Relaxed structures: P41212 TeO2(100) on R-3c Al2O3(01-12)

2 cells of TeO2(100) on 3 of Al2O3(01-12), with [010] along [2-1-10]; the film is strained by +0.9% and −0.6% in the plane and +0.5% along its normal. The learned potential PET-MAD placed the film on the substrate, for up to three pairs of terminations. DFT then relaxed up to 6 Å on each side of the interface, with the rest of the substrate held and the rest of the film rigid, and the same atoms of each slab alone.

The interface (60 Al, 154 O and 32 Te atoms), relaxed in r2SCAN+rVV10:
246
Lattice="4.7491 0 0 0 15.3436 0 0 0 50.4" pbc="T T F"
O 3.141 1.017 6.863
O 3.983 3.575 6.865
O 3.141 6.132 6.863
O 3.983 8.689 6.865
O 3.141 11.246 6.863
O 3.983 13.803 6.865
Al 4.614 0.123 7.272
Al 2.51 2.68 7.272
Al 4.614 5.237 7.272
Al 2.51 7.795 7.272
Al 4.614 10.352 7.272
Al 2.51 12.909 7.272
O 0.93 1.597 7.778
O 1.445 4.154 7.778
O 0.93 6.712 7.778
O 1.445 9.268 7.778
O 0.93 11.826 7.778
O 1.445 14.383 7.778
Al 2.357 0.474 8.553
Al 0.019 3.032 8.554
Al 2.357 5.589 8.553
Al 0.019 8.146 8.554
Al 2.357 10.703 8.553
Al 0.019 13.261 8.554
O 3.11 2.291 9.002
O 4.014 4.849 9.003
O 3.11 7.406 9.002
O 4.014 9.964 9.003
O 3.11 12.521 9.002
O 4.014 15.078 9.003
O 1.638 0.562 10.279
O 0.736 3.118 10.28
O 1.638 5.676 10.279
O 0.736 8.232 10.28
O 1.638 10.791 10.279
O 0.736 13.347 10.28
Al 2.376 2.348 10.665
Al 4.748 4.905 10.666
Al 2.376 7.463 10.665
Al 4.748 10.02 10.666
Al 2.376 12.577 10.665
Al 4.748 15.134 10.666
O 3.829 1.233 11.373
O 3.295 3.791 11.373
O 3.829 6.348 11.373
O 3.295 8.905 11.373
O 3.829 11.462 11.373
O 3.295 14.02 11.373
Al 2.375 0.119 12.081
Al 0 2.676 12.081
Al 2.375 5.233 12.081
Al 0 7.79 12.081
Al 2.375 10.348 12.081
Al 0 12.905 12.081
O 1.647 1.909 12.436
O 0.727 4.466 12.436
O 1.647 7.023 12.436
O 0.727 9.58 12.436
O 1.647 12.138 12.436
O 0.727 14.695 12.436
O 3.102 0.206 13.781
O 4.022 2.763 13.781
O 3.102 5.32 13.781
O 4.022 7.878 13.781
O 3.102 10.435 13.781
O 4.022 12.992 13.781
Al 2.375 1.996 14.137
Al 0 4.553 14.137
Al 2.375 7.11 14.137
Al 0 9.668 14.137
Al 2.375 12.225 14.137
Al 0 14.782 14.137
O 0.92 0.881 14.845
O 1.454 3.438 14.845
O 0.92 5.996 14.845
O 1.454 8.553 14.845
O 0.92 11.11 14.845
O 1.454 13.667 14.845
Al 0 2.323 15.553
Al 2.375 4.881 15.553
Al 0 7.438 15.553
Al 2.375 9.995 15.553
Al 0 12.552 15.553
Al 2.375 15.11 15.553
O 3.102 1.556 15.908
O 4.022 4.114 15.908
O 3.102 6.671 15.908
O 4.022 9.228 15.908
O 3.102 11.785 15.908
O 4.022 14.343 15.908
O 0.727 2.411 17.253
O 1.647 4.968 17.253
O 0.727 7.525 17.253
O 1.647 10.082 17.253
O 0.727 12.64 17.253
O 1.647 15.197 17.253
Al 2.375 1.643 17.609
Al 0 4.201 17.609
Al 2.375 6.758 17.609
Al 0 9.315 17.609
Al 2.375 11.873 17.609
Al 0 14.43 17.609
O 3.828 0.519 18.313
O 3.293 3.079 18.292
O 3.828 5.644 18.287
O 3.29 8.205 18.3
O 3.829 10.765 18.313
O 3.3 13.311 18.326
Al 0.002 1.954 19.016
Al 2.368 4.531 18.975
Al 4.743 7.098 19.003
Al 2.375 9.64 19.047
Al 0 12.186 19.049
Al 2.378 14.75 19.032
O 1.649 1.19 19.422
O 0.734 3.75 19.374
O 1.63 6.32 19.378
O 0.727 8.874 19.405
O 1.645 11.437 19.426
O 0.737 13.983 19.419
O 3.089 4.583 20.618
O 4.034 2.035 20.686
O 3.994 7.143 20.654
O 3.114 9.734 20.712
O 3.108 14.783 20.718
O 4.042 12.271 20.779
Al 4.726 3.802 21.049
Al 2.399 1.338 21.126
Al 2.339 6.465 21.077
Al 4.723 8.962 21.144
Al 0.012 14.031 21.118
Al 2.397 11.437 21.153
O 0.875 5.268 21.825
O 0.878 0.122 21.949
O 1.419 2.733 21.892
O 1.41 7.81 21.873
O 0.956 10.347 21.9
O 1.428 12.951 21.95
Al 2.388 4.271 22.269
Al 4.598 6.758 22.392
Al 2.428 14.497 22.417
Al 0.036 11.757 22.542
Al 4.696 1.601 22.658
O 3.925 3.391 22.701
Al 2.395 9.207 22.739
O 3.082 0.812 22.793
O 3.094 5.867 22.766
O 3.984 8.411 22.802
O 3.116 11.004 22.883
O 3.862 13.544 23.01
O 0.265 11.65 24.416
O 1.825 8.868 24.483
O 0.06 1.963 24.561
Te 3.277 12.395 24.743
Te 3.459 3.276 24.777
O 4.634 4.613 25.401
O 1.788 15.312 25.925
Te 1.367 9.716 26.04
O 2.878 10.83 26.146
O 4.022 13.507 26.108
O 2.746 2.718 26.512
Te 1.34 1.41 26.969
Te 0.832 5.498 27.001
Te 0.997 13.441 27.072
O 4.144 6.654 27.323
O 2.098 8.535 27.502
O 0.216 14.908 28.032
O 0.385 4.049 28.092
O 0.375 11.94 28.157
O 2.733 1.134 28.321
O 2.458 13.662 28.7
O 1.871 6.074 28.777
Te 3.005 7.55 28.899
Te 3.607 11.378 29.376
Te 3.544 3.672 29.468
Te 3.408 15.09 29.451
O 4.671 9.919 29.939
O 4.667 2.241 29.981
O 1.718 0.289 30.547
O 4.098 5.124 30.548
O 1.718 7.961 30.547
O 4.098 12.796 30.548
O 2.264 3.207 31.085
O 2.264 10.878 31.085
Te 1.167 1.754 31.619
Te 1.167 9.425 31.619
Te 0.933 5.586 31.87
Te 0.933 13.258 31.87
O 4.571 7.033 32.399
O 4.571 14.704 32.399
O 2.751 1.294 32.941
O 0.383 4.122 32.947
O 2.751 8.966 32.941
O 0.383 11.794 32.947
O 2.201 6.048 33.493
O 2.201 13.72 33.493
Te 3.302 7.504 34.02
Te 3.302 15.176 34.02
Te 3.545 3.668 34.263
Te 3.545 11.34 34.263
O 4.632 2.205 34.797
O 4.632 9.877 34.797
O 1.718 0.289 35.346
O 4.098 5.124 35.347
O 1.718 7.961 35.346
O 4.098 12.796 35.347
O 2.264 3.207 35.883
O 2.264 10.878 35.883
Te 1.167 1.754 36.418
Te 1.167 9.425 36.418
Te 0.933 5.586 36.669
Te 0.933 13.258 36.669
O 4.571 7.033 37.198
O 4.571 14.704 37.198
O 2.751 1.294 37.74
O 0.383 4.122 37.746
O 2.751 8.966 37.74
O 0.383 11.794 37.746
O 2.152 6.108 38.35
O 2.152 13.78 38.35
Te 3.288 7.532 38.877
Te 3.288 15.204 38.877
Te 3.544 3.688 39.059
Te 3.544 11.36 39.059
O 4.667 2.27 39.647
O 4.667 9.942 39.647
O 4.183 5.123 40.098
O 4.183 12.795 40.098
O 1.784 0.435 40.228
O 1.784 8.107 40.228
O 2.29 3.28 40.735
O 2.29 10.952 40.735
Te 1.148 1.885 41.304
Te 1.148 9.556 41.304
Te 0.899 5.445 41.576
Te 0.899 13.117 41.576
O 4.266 6.876 41.936
O 4.266 14.548 41.936
O 0.307 4.049 42.573
O 0.307 11.72 42.573
O 2.718 1.37 42.771
O 2.718 9.042 42.771
O 1.806 6.354 43.359
O 1.806 14.026 43.359
Te 3.322 7.435 43.504
Te 3.322 15.107 43.504

The strained slab of P41212 TeO2(100) alone (64 O and 32 Te atoms), relaxed in r2SCAN+rVV10:
96
Lattice="4.7491 0 0 0 15.3436 0 0 0 32" pbc="T T F"
Te 3.524 3.571 6.671
Te 3.525 11.247 6.671
O 0.281 2.496 6.821
O 0.284 10.174 6.82
O 4.112 5.167 7.402
O 4.11 12.843 7.403
O 1.774 0.209 7.619
O 1.773 7.883 7.617
O 2.564 3.018 8.226
O 2.567 10.69 8.226
Te 1.198 1.601 8.613
Te 1.199 9.274 8.611
Te 0.929 5.705 8.878
Te 0.93 13.378 8.878
O 4.525 7.08 9.44
O 4.526 14.753 9.441
O 0.31 4.25 9.934
O 0.31 11.922 9.935
O 2.657 1.27 10.071
O 2.656 8.942 10.07
O 2.154 6.101 10.516
O 2.155 13.772 10.517
Te 3.284 7.505 11.107
Te 3.285 15.176 11.108
Te 3.541 3.683 11.283
Te 3.541 11.355 11.283
O 4.666 2.259 11.809
O 4.666 9.931 11.809
O 1.702 0.278 12.408
O 4.081 5.113 12.409
O 1.702 7.949 12.408
O 4.081 12.784 12.409
O 2.248 3.195 12.945
O 2.248 10.867 12.945
Te 1.15 1.742 13.48
Te 1.15 9.414 13.48
Te 0.917 5.575 13.731
Te 0.917 13.247 13.731
O 4.554 7.021 14.26
O 4.554 14.693 14.26
O 2.734 1.283 14.802
O 0.367 4.111 14.808
O 2.734 8.954 14.802
O 0.367 11.783 14.808
O 2.185 6.037 15.354
O 2.185 13.709 15.354
Te 3.285 7.492 15.881
Te 3.285 15.164 15.881
Te 3.528 3.657 16.124
Te 3.528 11.329 16.124
O 4.616 2.194 16.658
O 4.616 9.866 16.658
O 1.702 0.278 17.206
O 4.081 5.113 17.208
O 1.702 7.949 17.206
O 4.081 12.784 17.208
O 2.248 3.195 17.744
O 2.248 10.867 17.744
Te 1.15 1.742 18.279
Te 1.15 9.414 18.279
Te 0.917 5.575 18.529
Te 0.917 13.247 18.529
O 4.554 7.021 19.058
O 4.554 14.693 19.058
O 2.734 1.283 19.6
O 0.367 4.111 19.606
O 2.734 8.954 19.6
O 0.367 11.783 19.606
O 2.136 6.096 20.21
O 2.136 13.768 20.21
Te 3.271 7.521 20.737
Te 3.271 15.193 20.737
Te 3.528 3.677 20.919
Te 3.528 11.348 20.919
O 4.65 2.259 21.508
O 4.65 9.93 21.508
O 4.167 5.112 21.959
O 4.167 12.784 21.959
O 1.767 0.424 22.089
O 1.767 8.096 22.089
O 2.273 3.269 22.595
O 2.273 10.941 22.595
Te 1.131 1.873 23.165
Te 1.131 9.545 23.165
Te 0.883 5.434 23.436
Te 0.883 13.106 23.436
O 4.249 6.865 23.796
O 4.249 14.536 23.796
O 0.291 4.037 24.434
O 0.291 11.709 24.434
O 2.701 1.359 24.631
O 2.701 9.031 24.631
O 1.789 6.342 25.22
O 1.789 14.014 25.22
Te 3.305 7.424 25.365
Te 3.305 15.096 25.365
